Relaxed crystal structures

YPO4 (P6422), relaxed in r2SCAN:
{"group": "P6_422", "cell": {"a": 6.871, "c": 6.249}, "sites": [["Y", "3c", 0.5, 0, 0], ["P", "3d", 0.5, 0, 0.5], ["O", "12k", 0.1403, 0.4435, 0.6819]]}

NaClO4 (Pnma), relaxed in r2SCAN:
{"group": "Pnma", "cell": {"a": 7.722, "b": 5.465, "c": 7.251}, "sites": [["Na", "4c", 0.2139, 0.25, 0.2164], ["Cl", "4c", 0.0377, 0.25, 0.6755], ["O", "4c", 0.1891, 0.25, 0.558], ["O", "4c", 0.3816, 0.25, 0.9329], ["O", "8d", 0.0407, 0.0326, 0.7911]]}

RbClO4 (F-43m), relaxed in r2SCAN:
{"group": "F-43m", "cell": {"a": 7.617}, "sites": [["Rb", "4a", 0, 0, 0], ["Cl", "4b", 0.5, 0.5, 0.5], ["O", "16e", 0.39, 0.39, 0.39]]}

ScPO4 (C2221), relaxed in r2SCAN:
{"group": "C222_1", "cell": {"a": 8.028, "b": 8.027, "c": 8.032}, "sites": [["Sc", "4a", 0.2415, 0, 0], ["P", "4b", 0, 0.2586, 0.25], ["O", "8c", 0.1009, 0.1488, 0.1316], ["O", "8c", 0.1184, 0.3687, 0.3507]]}

GaPO4 (F-43m), relaxed in PBEsol:
{"group": "F-43m", "cell": {"a": 7.671}, "sites": [["Ga", "4a", 0, 0, 0], ["P", "4c", 0.25, 0.25, 0.25], ["O", "16e", 0.1352, 0.1352, 0.1352]]}
